Relaxed crystal structures

TlSrBr2Cl (Cmcm), relaxed in r2SCAN+rVV10:
{"group": "Cmcm", "cell": {"a": 4.438, "b": 14.143, "c": 10.546}, "sites": [["Tl", "4c", 0, 0.2637, 0.25], ["Sr", "4a", 0, 0, 0], ["Br", "8f", 0, 0.3591, 0.5567], ["Cl", "4c", 0, 0.9228, 0.25]]}

Tl11Sr12AuBr24Cl12 (Imm2), relaxed in r2SCAN+rVV10:
{"group": "Imm2", "cell": {"a": 21.217, "b": 13.319, "c": 14.095}, "sites": [["Au", "2a", 0, 0, 0.4162], ["Tl", "4d", 0, 0.3366, 0.2513], ["Tl", "2b", 0, 0.5, 0.7637], ["Tl", "4d", 0, 0.1657, 0.7653], ["Tl", "4c", 0.2494, 0, 0.7416], ["Tl", "8e", 0.251, 0.3326, 0.7351], ["Sr", "4c", 0.1223, 0, 0.0087], ["Sr", "8e", 0.1252, 0.3327, -0.0025], ["Sr", "4c", 0.3759, 0, 0.001], ["Sr", "8e", 0.3706, 0.3339, -0.0003], ["Cl", "2a", 0, 0, 0.9236], ["Cl", "4d", 0, 0.3338, 0.9228], ["Cl", "2b", 0, 0.5, 0.4217], ["Cl", "4d", 0, 0.173, 0.4221], ["Cl", "4c", 0.2502, 0, 0.0764], ["Cl", "8e", 0.2486, 0.3362, 0.0784], ["Br", "4c", 0.159, 0, 0.3601], ["Br", "8e", 0.1532, 0.334, 0.3597], ["Br", "4c", 0.3483, 0, 0.3557], ["Br", "8e", 0.3474, 0.3373, 0.3606], ["Br", "4c", 0.0959, 0, 0.6385], ["Br", "8e", 0.0961, 0.3306, 0.6396], ["Br", "4c", 0.4034, 0, 0.639], ["Br", "8e", 0.4019, 0.3277, 0.6434]]}

LiTl11Sr12Br24Cl12 (Cm), relaxed in r2SCAN+rVV10:
{"group": "Im", "cell": {"a": 21.056, "b": 13.307, "c": 14.099, "beta": 89.69}, "sites": [["Li", "2a", 0.035, 0, 0.3175], ["Tl", "4b", -0.0012, 0.3322, 0.26], ["Tl", "2a", 0.5, 0, 0.2659], ["Tl", "4b", 0.4992, 0.3338, 0.2664], ["Tl", "2a", 0.2491, 0, 0.7371], ["Tl", "4b", 0.25, 0.3328, 0.7367], ["Tl", "2a", 0.7521, 0, 0.7355], ["Tl", "4b", 0.752, 0.3299, 0.7346], ["Sr", "2a", 0.1241, 0, 0.0038], ["Sr", "4b", 0.1252, 0.3323, 0.0022], ["Sr", "2a", 0.3754, 0, 0.0011], ["Sr", "4b", 0.3769, 0.3358, -0.0057], ["Sr", "2a", 0.6252, 0, -0.0005], ["Sr", "4b", 0.6235, 0.3319, 0.0007], ["Sr", "2a", 0.8768, 0, 0.0071], ["Sr", "4b", 0.8739, 0.3329, -0.0002], ["Cl", "2a", 0.0002, 0, 0.9233], ["Cl", "4b", 0, 0.3331, 0.925], ["Cl", "2a", 0.5003, 0, 0.9227], ["Cl", "4b", 0.0021, 0.1451, 0.4066], ["Cl", "2a", 0.2501, 0, 0.0787], ["Cl", "4b", 0.2517, 0.3335, 0.0746], ["Cl", "2a", 0.7495, 0, 0.0784], ["Cl", "4b", 0.7482, 0.3356, 0.0758], ["Br", "2a", 0.1547, 0, 0.3592], ["Br", "4b", 0.1534, 0.3327, 0.3591], ["Br", "2a", 0.3464, 0, 0.3575], ["Br", "4b", 0.3471, 0.3363, 0.3607], ["Br", "2a", 0.6506, 0, 0.3597], ["Br", "4b", 0.6529, 0.3344, 0.3607], ["Br", "2a", 0.8395, 0, 0.3584], ["Br", "4b", 0.8473, 0.3344, 0.3591], ["Br", "2a", 0.0952, 0, 0.6401], ["Br", "4b", 0.0947, 0.3335, 0.6405], ["Br", "2a", 0.403, 0, 0.6402], ["Br", "4b", 0.4022, 0.3298, 0.6432], ["Br", "2a", 0.5971, 0, 0.6428], ["Br", "4b", 0.5957, 0.3346, 0.6453], ["Br", "2a", 0.9047, 0, 0.6379], ["Br", "4b", 0.9048, 0.3296, 0.6378]]}

Tl11AgSr12Br24Cl12 (Cm), relaxed in r2SCAN+rVV10:
{"group": "Im", "cell": {"a": 21.074, "b": 13.301, "c": 14.053, "beta": 89.53}, "sites": [["Ag", "2a", 0.0477, 0, 0.2771], ["Tl", "4b", -0.003, 0.3314, 0.262], ["Tl", "2a", 0.5016, 0, 0.2668], ["Tl", "4b", 0.4994, 0.3335, 0.266], ["Tl", "2a", 0.2485, 0, 0.7345], ["Tl", "4b", 0.249, 0.3333, 0.7363], ["Tl", "2a", 0.7531, 0, 0.7346], ["Tl", "4b", 0.756, 0.3293, 0.736], ["Sr", "2a", 0.1253, 0, 0.0013], ["Sr", "4b", 0.1246, 0.3318, 0.0054], ["Sr", "2a", 0.3752, 0, 0.0012], ["Sr", "4b", 0.3776, 0.3364, -0.008], ["Sr", "2a", 0.6258, 0, -0.0025], ["Sr", "4b", 0.6221, 0.3328, -0.002], ["Sr", "2a", 0.8777, 0, 0.0083], ["Sr", "4b", 0.8736, 0.3325, 0.0008], ["Cl", "2a", 0.001, 0, 0.9235], ["Cl", "4b", 0.0002, 0.3317, 0.927], ["Cl", "2a", 0.5003, 0, 0.9232], ["Cl", "4b", 0.002, 0.1448, 0.4028], ["Cl", "2a", 0.25, 0, 0.0798], ["Cl", "4b", 0.2518, 0.3321, 0.0739], ["Cl", "2a", 0.7498, 0, 0.077], ["Cl", "4b", 0.7472, 0.3343, 0.0747], ["Br", "2a", 0.1666, 0, 0.364], ["Br", "4b", 0.1538, 0.332, 0.3569], ["Br", "2a", 0.3501, 0, 0.3566], ["Br", "4b", 0.3479, 0.3369, 0.3609], ["Br", "2a", 0.6496, 0, 0.3627], ["Br", "4b", 0.6527, 0.3326, 0.3612], ["Br", "2a", 0.8372, 0, 0.3579], ["Br", "4b", 0.8463, 0.3351, 0.3587], ["Br", "2a", 0.0949, 0, 0.6399], ["Br", "4b", 0.095, 0.3335, 0.6392], ["Br", "2a", 0.4019, 0, 0.6409], ["Br", "4b", 0.4022, 0.33, 0.6446], ["Br", "2a", 0.5968, 0, 0.6449], ["Br", "4b", 0.5931, 0.3411, 0.6487], ["Br", "2a", 0.9047, 0, 0.6372], ["Br", "4b", 0.9056, 0.3288, 0.6368]]}

NaTl11Sr12Br24Cl12 (Cm), no spin, relaxed in r2SCAN+rVV10:
{"group": "Im", "cell": {"a": 21.051, "b": 13.295, "c": 14.1, "beta": 89.88}, "sites": [["Na", "2a", 0.0198, 0, 0.2738], ["Tl", "4b", -0.001, 0.3327, 0.2625], ["Tl", "2a", 0.5002, 0, 0.2654], ["Tl", "4b", 0.4995, 0.3328, 0.2644], ["Tl", "2a", 0.249, 0, 0.7348], ["Tl", "4b", 0.2496, 0.3341, 0.7365], ["Tl", "2a", 0.7516, 0, 0.735], ["Tl", "4b", 0.752, 0.3328, 0.7367], ["Sr", "2a", 0.1253, 0, -0.0012], ["Sr", "4b", 0.1248, 0.332, 0.003], ["Sr", "2a", 0.3749, 0, -0.0002], ["Sr", "4b", 0.3765, 0.3348, -0.0042], ["Sr", "2a", 0.6255, 0, -0.0016], ["Sr", "4b", 0.6232, 0.3333, -0.0017], ["Sr", "2a", 0.8763, 0, 0.0026], ["Sr", "4b", 0.8747, 0.332, 0.0019], ["Cl", "2a", 0.0004, 0, 0.9214], ["Cl", "4b", 0, 0.3326, 0.9249], ["Cl", "2a", 0.5001, 0, 0.9227], ["Cl", "4b", 0.0005, 0.1526, 0.4096], ["Cl", "2a", 0.25, 0, 0.0777], ["Cl", "4b", 0.2511, 0.332, 0.0759], ["Cl", "2a", 0.7501, 0, 0.0766], ["Cl", "4b", 0.7485, 0.3333, 0.0756], ["Br", "2a", 0.1556, 0, 0.3583], ["Br", "4b", 0.1534, 0.3326, 0.3576], ["Br", "2a", 0.3477, 0, 0.3599], ["Br", "4b", 0.347, 0.3342, 0.3598], ["Br", "2a", 0.6512, 0, 0.361], ["Br", "4b", 0.6532, 0.3323, 0.3592], ["Br", "2a", 0.8418, 0, 0.3583], ["Br", "4b", 0.8466, 0.3339, 0.3581], ["Br", "2a", 0.0957, 0, 0.6401], ["Br", "4b", 0.0954, 0.3334, 0.6392], ["Br", "2a", 0.4027, 0, 0.6416], ["Br", "4b", 0.4048, 0.3346, 0.6435], ["Br", "2a", 0.597, 0, 0.6427], ["Br", "4b", 0.594, 0.3384, 0.6436], ["Br", "2a", 0.9041, 0, 0.6391], ["Br", "4b", 0.9043, 0.3315, 0.6387]]}

Tl15Sr16AuBr32Cl16 (P1), relaxed in r2SCAN+rVV10:
{"group": "P1", "cell": {"a": 17.795, "b": 14.122, "c": 13.853, "alpha": 89.96, "beta": 130.23, "gamma": 89.95}, "sites": [["Au", "1a", 0.2739, 0.285, 0.3357], ["Tl", "1a", 0.3823, 0.2618, 0.2338], ["Tl", "1a", 0.6286, 0.2655, 0.25], ["Tl", "1a", 0.8851, 0.2643, 0.2507], ["Tl", "1a", -0.0022, 0.7613, 0.2469], ["Tl", "1a", 0.2482, 0.7635, 0.2487], ["Tl", "1a", 0.5003, 0.7616, 0.2499], ["Tl", "1a", 0.7521, 0.7635, 0.2521], ["Tl", "1a", 0.1233, 0.7372, 0.7499], ["Tl", "1a", 0.3745, 0.7373, 0.7505], ["Tl", "1a", 0.63, 0.7373, 0.7556], ["Tl", "1a", 0.8768, 0.7376, 0.7542], ["Tl", "1a", -0.0005, 0.2338, 0.7494], ["Tl", "1a", 0.248, 0.2334, 0.7458], ["Tl", "1a", 0.5063, 0.2375, 0.7648], ["Tl", "1a", 0.7508, 0.2353, 0.7527], ["Sr", "1a", 0.004, 0.0083, 0.0069], ["Sr", "1a", 0.249, -0.0023, -0.0017], ["Sr", "1a", 0.5012, -0.0034, -0.0003], ["Sr", "1a", 0.7503, 0.0004, -0.0014], ["Sr", "1a", -0.003, 0.0007, 0.4975], ["Sr", "1a", 0.2425, 0.995, 0.5011], ["Sr", "1a", 0.5043, -0.0053, 0.5008], ["Sr", "1a", 0.7507, 0.0003, 0.5001], ["Sr", "1a", 0.1182, 0.4974, 0.9893], ["Sr", "1a", 0.3747, 0.503, -0.0021], ["Sr", "1a", 0.6279, 0.5016, 0.0039], ["Sr", "1a", 0.8785, 0.4959, 0.0029], ["Sr", "1a", 0.1248, 0.4989, 0.4984], ["Sr", "1a", 0.3793, 0.503, 0.5103], ["Sr", "1a", 0.6267, 0.5003, 0.5034], ["Sr", "1a", 0.8741, 0.4986, 0.4982], ["Cl", "1a", 0.1245, 0.9212, 0.2514], ["Cl", "1a", 0.3753, 0.9227, 0.25], ["Cl", "1a", 0.625, 0.9216, 0.2508], ["Cl", "1a", 0.8749, 0.9224, 0.2486], ["Cl", "1a", 0.0012, 0.4233, 0.2517], ["Cl", "1a", 0.2244, 0.4358, 0.2505], ["Cl", "1a", 0.5018, 0.4289, 0.2499], ["Cl", "1a", 0.7526, 0.4211, 0.2503], ["Cl", "1a", 0.1245, 0.0738, 0.7488], ["Cl", "1a", 0.3759, 0.074, 0.7494], ["Cl", "1a", 0.6205, 0.0753, 0.7467], ["Cl", "1a", 0.8751, 0.076, 0.7507], ["Cl", "1a", -0.0022, 0.5786, 0.7457], ["Cl", "1a", 0.2484, 0.5795, 0.7486], ["Cl", "1a", 0.5038, 0.5818, 0.7558], ["Cl", "1a", 0.751, 0.5772, 0.7528], ["Br", "1a", 0.0313, 0.3598, 0.5617], ["Br", "1a", 0.2893, 0.3637, 0.5769], ["Br", "1a", 0.5261, 0.3593, 0.5546], ["Br", "1a", 0.7755, 0.3574, 0.5515], ["Br", "1a", 0.225, 0.3593, 0.9473], ["Br", "1a", 0.475, 0.3603, 0.9491], ["Br", "1a", 0.7195, 0.3604, 0.941], ["Br", "1a", 0.963, 0.3601, 0.9253], ["Br", "1a", 0.2236, 0.6432, 0.4473], ["Br", "1a", 0.4712, 0.6405, 0.4444], ["Br", "1a", 0.7213, 0.6401, 0.4429], ["Br", "1a", 0.9711, 0.64, 0.4432], ["Br", "1a", 0.0294, 0.6393, 0.0558], ["Br", "1a", 0.2762, 0.6378, 0.0581], ["Br", "1a", 0.5291, 0.6426, 0.057], ["Br", "1a", 0.7806, 0.6408, 0.0561], ["Br", "1a", 0.1487, 0.8553, 0.5572], ["Br", "1a", 0.4021, 0.8635, 0.5562], ["Br", "1a", 0.6557, 0.8565, 0.5564], ["Br", "1a", 0.9027, 0.8585, 0.5561], ["Br", "1a", 0.0951, 0.8609, 0.9459], ["Br", "1a", 0.3473, 0.8567, 0.9444], ["Br", "1a", 0.5985, 0.8574, 0.944], ["Br", "1a", 0.8501, 0.862, 0.9446], ["Br", "1a", 0.0975, 0.141, 0.4482], ["Br", "1a", 0.3429, 0.1343, 0.4439], ["Br", "1a", 0.5943, 0.1392, 0.4407], ["Br", "1a", 0.845, 0.1416, 0.4422], ["Br", "1a", 0.1588, 0.1426, 0.0575], ["Br", "1a", 0.4034, 0.1378, 0.0534], ["Br", "1a", 0.6532, 0.1395, 0.057], ["Br", "1a", 0.8983, 0.1439, 0.0517]]}

Tl11AgSr12Br24Cl12 (Imm2), relaxed in r2SCAN+rVV10:
{"group": "Imm2", "cell": {"a": 21.12, "b": 13.249, "c": 14.096}, "sites": [["Ag", "2a", 0, 0, 0.1641], ["Tl", "4d", 0, 0.3259, 0.2675], ["Tl", "2b", 0, 0.5, 0.7656], ["Tl", "4d", 0, 0.1678, 0.7622], ["Tl", "4c", 0.2503, 0, 0.732], ["Tl", "8e", 0.2469, 0.3373, 0.7384], ["Sr", "4c", 0.1287, 0, -0.0083], ["Sr", "8e", 0.1239, 0.3315, 0.0054], ["Sr", "4c", 0.3756, 0, -0.0038], ["Sr", "8e", 0.3762, 0.3348, -0.003], ["Cl", "2a", 0, 0, 0.9273], ["Cl", "4d", 0, 0.33, 0.9262], ["Cl", "2b", 0, 0.5, 0.4191], ["Cl", "4d", 0, 0.1617, 0.419], ["Cl", "4c", 0.2512, 0, 0.0739], ["Cl", "8e", 0.2501, 0.3292, 0.0768], ["Br", "4c", 0.162, 0, 0.3616], ["Br", "8e", 0.154, 0.3319, 0.3557], ["Br", "4c", 0.3506, 0, 0.3634], ["Br", "8e", 0.3469, 0.3287, 0.3571], ["Br", "4c", 0.0972, 0, 0.6421], ["Br", "8e", 0.0957, 0.3341, 0.6387], ["Br", "4c", 0.4034, 0, 0.6442], ["Br", "8e", 0.4075, 0.3457, 0.6423]]}

Tl15Sr16AuBr32Cl16 (P2), relaxed in r2SCAN+rVV10:
{"group": "P2", "cell": {"a": 17.736, "b": 14.123, "c": 13.945, "beta": 130.83}, "sites": [["Au", "1a", 0, 0.1584, 0], ["Tl", "2e", 0.2397, 0.2701, -0.0158], ["Tl", "1c", 0.5, 0.2654, 0], ["Tl", "2e", 0.1268, 0.7591, 0.0018], ["Tl", "2e", 0.3748, 0.7645, 0.0023], ["Tl", "1b", 0, 0.7347, 0.5], ["Tl", "2e", 0.2526, 0.7342, 0.4986], ["Tl", "1d", 0.5, 0.7343, 0.5], ["Tl", "2e", 0.1254, 0.2339, 0.5016], ["Tl", "2e", 0.3783, 0.2431, 0.5133], ["Sr", "2e", 0.1154, -0.0025, 0.2477], ["Sr", "2e", 0.3692, 0.0072, 0.2472], ["Sr", "2e", 0.6218, -0.0008, 0.2511], ["Sr", "2e", 0.8709, -0.0051, 0.2521], ["Sr", "2e", -0.0003, 0.4988, 0.2491], ["Sr", "2e", 0.2445, 0.4939, 0.2458], ["Sr", "2e", 0.497, 0.4991, 0.2501], ["Sr", "2e", 0.7486, 0.5028, 0.2512], ["Cl", "1a", 0, 0.9142, 0], ["Cl", "2e", 0.2476, 0.9257, 0.0011], ["Cl", "1c", 0.5, 0.9227, 0], ["Cl", "2e", 0.1226, 0.4204, -0.0032], ["Cl", "2e", 0.3739, 0.4257, -0.0016], ["Cl", "1b", 0, 0.072, 0.5], ["Cl", "2e", 0.2527, 0.0755, 0.4974], ["Cl", "1d", 0.5, 0.0829, 0.5], ["Cl", "2e", 0.1261, 0.5797, 0.499], ["Cl", "2e", 0.3758, 0.5727, 0.498], ["Br", "2e", 0.1603, 0.3607, 0.3249], ["Br", "2e", 0.4003, 0.3539, 0.3039], ["Br", "2e", 0.6495, 0.3588, 0.3003], ["Br", "2e", 0.9037, 0.3617, 0.3105], ["Br", "2e", 0.0968, 0.6415, 0.1941], ["Br", "2e", 0.3445, 0.6393, 0.1962], ["Br", "2e", 0.5926, 0.6418, 0.1937], ["Br", "2e", 0.8453, 0.6409, 0.1933], ["Br", "2e", 0.0259, 0.8547, 0.3072], ["Br", "2e", 0.2771, 0.8667, 0.3067], ["Br", "2e", 0.5208, 0.8631, 0.3051], ["Br", "2e", 0.774, 0.8554, 0.3074], ["Br", "2e", 0.1847, 0.1523, 0.1604], ["Br", "2e", 0.4677, 0.1425, 0.1906], ["Br", "2e", 0.7185, 0.1383, 0.1942], ["Br", "2e", 0.9707, 0.1404, 0.2095]]}

Tl15Sr16AuBr32Cl16 (P2), relaxed in r2SCAN:
{"group": "P2", "cell": {"a": 17.885, "b": 14.428, "c": 14.063, "beta": 130.94}, "sites": [["Au", "1a", 0, 0.1526, 0], ["Tl", "2e", 0.2376, 0.2738, -0.0168], ["Tl", "1c", 0.5, 0.2677, 0], ["Tl", "2e", 0.127, 0.7605, 0.0018], ["Tl", "2e", 0.375, 0.7671, 0.0017], ["Tl", "1b", 0, 0.7329, 0.5], ["Tl", "2e", 0.2518, 0.7317, 0.4991], ["Tl", "1d", 0.5, 0.7315, 0.5], ["Tl", "2e", 0.1248, 0.2315, 0.4999], ["Tl", "2e", 0.3802, 0.2418, 0.5174], ["Sr", "2e", 0.115, -0.0038, 0.2481], ["Sr", "2e", 0.3707, 0.0046, 0.2484], ["Sr", "2e", 0.6217, -0.0003, 0.2511], ["Sr", "2e", 0.8701, -0.0047, 0.2519], ["Sr", "2e", 0.0004, 0.4997, 0.2506], ["Sr", "2e", 0.2459, 0.4951, 0.248], ["Sr", "2e", 0.4964, 0.5, 0.2489], ["Sr", "2e", 0.7485, 0.5023, 0.2508], ["Cl", "1a", 0, 0.9133, 0], ["Cl", "2e", 0.2482, 0.9257, 0.0012], ["Cl", "1c", 0.5, 0.9236, 0], ["Cl", "2e", 0.1272, 0.427, -0.0026], ["Cl", "2e", 0.3737, 0.4253, -0.0018], ["Cl", "1b", 0, 0.0717, 0.5], ["Cl", "2e", 0.2525, 0.0752, 0.4972], ["Cl", "1d", 0.5, 0.0827, 0.5], ["Cl", "2e", 0.1262, 0.5797, 0.5002], ["Cl", "2e", 0.3762, 0.5739, 0.4996], ["Br", "2e", 0.1612, 0.3643, 0.3258], ["Br", "2e", 0.4012, 0.3576, 0.3042], ["Br", "2e", 0.6483, 0.3613, 0.2989], ["Br", "2e", 0.9036, 0.3637, 0.3096], ["Br", "2e", 0.0971, 0.6396, 0.1954], ["Br", "2e", 0.3452, 0.6382, 0.1979], ["Br", "2e", 0.5931, 0.6395, 0.1942], ["Br", "2e", 0.8454, 0.6391, 0.1947], ["Br", "2e", 0.0243, 0.8566, 0.3061], ["Br", "2e", 0.2768, 0.8687, 0.3065], ["Br", "2e", 0.5217, 0.8645, 0.3043], ["Br", "2e", 0.7731, 0.858, 0.3061], ["Br", "2e", 0.1831, 0.1483, 0.1596], ["Br", "2e", 0.4675, 0.14, 0.1923], ["Br", "2e", 0.7185, 0.1365, 0.1954], ["Br", "2e", 0.9709, 0.1374, 0.2109]]}

Tl15Sr16AuBr32Cl16 (Cmm2), relaxed in r2SCAN+rVV10:
{"group": "Cmm2", "cell": {"a": 21.191, "b": 17.748, "c": 14.113}, "sites": [["Au", "2a", 0, 0, 0.4196], ["Tl", "4e", 0, 0.2509, 0.2516], ["Tl", "2b", 0, 0.5, 0.2647], ["Tl", "4e", 0, 0.1248, 0.7643], ["Tl", "4e", 0, 0.3749, 0.7637], ["Tl", "4d", 0.2502, 0, 0.7412], ["Tl", "4c", 0.25, 0.25, 0.7407], ["Tl", "8f", 0.249, 0.1255, 0.2335], ["Sr", "4d", 0.122, 0, 0.0075], ["Sr", "4d", 0.375, 0, -0.0004], ["Sr", "8f", 0.1251, 0.2491, -0.0011], ["Sr", "8f", 0.1305, 0.1249, 0.5007], ["Sr", "8f", 0.1239, 0.3751, 0.4998], ["Cl", "2a", 0, 0, 0.9218], ["Cl", "4e", 0, 0.2498, 0.9232], ["Cl", "2b", 0, 0.5, 0.9228], ["Cl", "4e", 0, 0.1298, 0.4255], ["Cl", "4e", 0, 0.372, 0.4211], ["Cl", "4d", 0.2498, 0, 0.0748], ["Cl", "4c", 0.25, 0.25, 0.0735], ["Cl", "8f", 0.2525, 0.1258, 0.5812], ["Br", "4d", 0.1598, 0, 0.3619], ["Br", "4d", 0.3484, 0, 0.3587], ["Br", "8f", 0.1537, 0.25, 0.3597], ["Br", "4d", 0.0969, 0, 0.6391], ["Br", "4d", 0.4045, 0, 0.6409], ["Br", "8f", 0.0965, 0.2485, 0.6401], ["Br", "8f", 0.1526, 0.1224, 0.8602], ["Br", "8f", 0.1526, 0.3751, 0.8579], ["Br", "8f", 0.098, 0.1282, 0.1436], ["Br", "8f", 0.0965, 0.3747, 0.1399]]}

Tl15Sr16AuBr32Cl16 (Cm), relaxed in r2SCAN+rVV10:
{"group": "Cm", "cell": {"a": 17.786, "b": 21.191, "c": 14.117, "beta": 89.79}, "sites": [["Au", "2a", 0.1227, 0, 0.145], ["Tl", "2a", 0.2614, 0, 0.2796], ["Tl", "2a", 0.5014, 0, 0.2674], ["Tl", "2a", 0.7604, 0, 0.266], ["Tl", "2a", 0.1243, 0, 0.7627], ["Tl", "2a", 0.3734, 0, 0.7623], ["Tl", "2a", 0.6259, 0, 0.7642], ["Tl", "2a", 0.8753, 0, 0.7624], ["Tl", "4b", 0.0015, 0.2486, 0.7339], ["Tl", "4b", 0.2479, 0.2505, 0.7343], ["Tl", "4b", 0.1233, 0.2634, 0.2439], ["Tl", "4b", 0.3748, 0.2514, 0.2349], ["Sr", "4b", -0.0058, 0.1263, -0.0018], ["Sr", "4b", 0.2525, 0.127, -0.0038], ["Sr", "4b", 0.4999, 0.1246, -0.0011], ["Sr", "4b", 0.7489, 0.1249, 0.0002], ["Sr", "4b", 0.124, 0.1239, 0.4956], ["Sr", "4b", 0.3744, 0.1271, 0.5041], ["Sr", "4b", 0.6255, 0.1236, 0.5031], ["Sr", "4b", 0.8774, 0.1237, 0.4981], ["Cl", "2a", 0.0015, 0, 0.9275], ["Cl", "2a", 0.247, 0, 0.928], ["Cl", "2a", 0.4984, 0, 0.9211], ["Cl", "2a", 0.7503, 0, 0.9228], ["Cl", "2a", 0.1293, 0, 0.4202], ["Cl", "2a", 0.3793, 0, 0.436], ["Cl", "2a", 0.6268, 0, 0.4231], ["Cl", "2a", 0.8756, 0, 0.4248], ["Cl", "4b", 0.0019, 0.2508, 0.0764], ["Cl", "4b", 0.2466, 0.2502, 0.0767], ["Cl", "4b", 0.126, 0.2499, 0.5739], ["Cl", "4b", 0.3745, 0.2517, 0.5797], ["Br", "4b", 0.0003, 0.1646, 0.3629], ["Br", "4b", 0.2522, 0.1533, 0.3589], ["Br", "4b", 0.4998, 0.1488, 0.3607], ["Br", "4b", 0.7501, 0.153, 0.3609], ["Br", "4b", 0.0011, 0.0966, 0.6414], ["Br", "4b", 0.2476, 0.0975, 0.6416], ["Br", "4b", 0.4996, 0.097, 0.6435], ["Br", "4b", 0.7515, 0.0965, 0.6417], ["Br", "4b", 0.1235, 0.1522, 0.8616], ["Br", "4b", 0.3761, 0.154, 0.8567], ["Br", "4b", 0.6248, 0.1529, 0.8584], ["Br", "4b", 0.8728, 0.1539, 0.8568], ["Br", "4b", 0.1228, 0.1134, 0.1462], ["Br", "4b", 0.374, 0.0968, 0.1388], ["Br", "4b", 0.6236, 0.0947, 0.1405], ["Br", "4b", 0.873, 0.0995, 0.1407]]}
